Relaxed crystal structures

Mg2Cu (I4/mcm), relaxed in r2SCAN:
{"group": "I4/mcm", "cell": {"a": 6.397, "c": 5.187}, "sites": [["Mg", "8h", 0.1684, 0.6684, 0], ["Cu", "4a", 0, 0, 0.25]]}

NbSn2 (I4/mcm), relaxed in r2SCAN:
{"group": "I4/mcm", "cell": {"a": 6.956, "c": 5.576}, "sites": [["Sn", "8h", 0.1594, 0.6594, 0], ["Nb", "4a", 0, 0, 0.25]]}

MnIn2 (P4/mmm), relaxed in r2SCAN:
{"group": "P4/mmm", "cell": {"a": 4.77, "c": 2.979}, "sites": [["Mn", "1a", 0, 0, 0], ["In", "2e", 0, 0.5, 0.5]]}
